Relaxed crystal structures

Rb3LuF6 (I4/mmm), relaxed in r2SCAN+rVV10:
{"group": "I4/mmm", "cell": {"a": 6.8, "c": 9.558}, "sites": [["Rb", "2a", 0, 0, 0], ["Rb", "4d", 0, 0.5, 0.25], ["Lu", "2b", 0, 0, 0.5], ["F", "4e", 0, 0, 0.2737], ["F", "8j", 0.1913, 0.5, 0]]}

Li3LuF6 (R3), relaxed in r2SCAN+rVV10:
{"group": "R3", "cell": {"a": 5.135, "c": 13.758}, "sites": [["Lu", "3a", 0, 0, 0.162], ["Li", "3a", 0, 0, 0.372], ["Li", "3a", 0, 0, 0.6671], ["Li", "3a", 0, 0, 0.8771], ["F", "9b", 0.314, 0.0125, 0.2701], ["F", "9b", 0.3862, 0.3671, 0.1025]]}

Na3LuF6 (R3), relaxed in r2SCAN+rVV10:
{"group": "R3", "cell": {"a": 5.682, "c": 14.88}, "sites": [["Lu", "3a", 0, 0, 0.162], ["Na", "3a", 0, 0, 0.3724], ["Na", "3a", 0, 0, 0.658], ["Na", "3a", 0, 0, 0.8689], ["F", "9b", 0.2816, -0.0084, 0.2565], ["F", "9b", 0.348, 0.3077, 0.0957]]}

Na3LuF6 (Pm), relaxed in r2SCAN+rVV10:
{"group": "Pm", "cell": {"a": 6.693, "b": 3.548, "c": 5.638, "beta": 87.44}, "sites": [["Lu", "1a", 0.3333, 0, 0.235], ["Na", "1b", 0.8523, 0.5, 0.2565], ["Na", "1a", 0.6644, 0, 0.776], ["Na", "1b", 0.1443, 0.5, 0.7594], ["F", "1a", 0.0701, 0, 0.0267], ["F", "1b", 0.4131, 0.5, 0.0092], ["F", "1a", 0.3666, 0, 0.6056], ["F", "1b", 0.8242, 0.5, 0.6577], ["F", "1a", 0.6519, 0, 0.2063], ["F", "1b", 0.1697, 0.5, 0.3641]]}

Na3LuF6 (Cm), relaxed in r2SCAN+rVV10:
{"group": "Cm", "cell": {"a": 12.178, "b": 3.799, "c": 6.494, "beta": 123.16}, "sites": [["Lu", "2a", 0.1175, 0, 0.451], ["Na", "2a", 0.6548, 0, 0.9934], ["Na", "2a", 0.391, 0, 0.0503], ["Na", "2a", 0.9092, 0, 0.6115], ["F", "2a", 0.029, 0, 0.0487], ["F", "2a", 0.5434, 0, 0.528], ["F", "2a", 0.3309, 0, 0.6622], ["F", "2a", 0.8918, 0, 0.2442], ["F", "2a", 0.1741, 0, 0.8337], ["F", "2a", 0.6806, 0, 0.3583]]}

Na3LuF6 (Cm), relaxed in r2SCAN+rVV10:
{"group": "Cm", "cell": {"a": 6.321, "b": 11.006, "c": 3.832, "beta": 107.71}, "sites": [["Lu", "2a", 0.4192, 0, 0.7096], ["Na", "2a", 0.0002, 0, -0.0112], ["Na", "4b", 0.7637, 0.2148, 0.3719], ["F", "4b", 0.4096, 0.1114, 0.2018], ["F", "4b", 0.7057, 0.1201, 0.846], ["F", "4b", 0.1107, 0.1164, 0.5426]]}

Li3LuF6 (C2/m), relaxed in r2SCAN+rVV10:
{"group": "C2/m", "cell": {"a": 4.938, "b": 8.572, "c": 5.347, "beta": 107.46}, "sites": [["Lu", "2a", 0, 0, 0], ["Li", "2d", 0, 0.5, 0.5], ["Li", "4h", 0, 0.1797, 0.5], ["F", "4i", 0.2301, 0, 0.7206], ["F", "8j", 0.2548, 0.161, 0.2806]]}

Li3LuF6 (P312), relaxed in r2SCAN+rVV10:
{"group": "P312", "cell": {"a": 5.073, "c": 4.725}, "sites": [["Li", "1a", 0, 0, 0], ["Li", "1b", 0, 0, 0.5], ["Li", "1c", "1/3", "2/3", 0], ["Lu", "1f", "2/3", "1/3", 0.5], ["F", "6l", 0.0069, 0.3132, 0.7507]]}

Li3LuF6 (C2), relaxed in r2SCAN+rVV10:
{"group": "C2", "cell": {"a": 5.348, "b": 9.122, "c": 5.195, "beta": 113.97}, "sites": [["Lu", "2a", 0, 0, 0], ["Li", "2a", 0, 0.3447, 0], ["Li", "4c", 0.1487, 0.6723, 0.3505], ["F", "4c", 0.751, 0.0017, 0.2318], ["F", "4c", 0.2594, 0.1701, 0.2617], ["F", "4c", 0.2695, 0.8277, 0.2111]]}
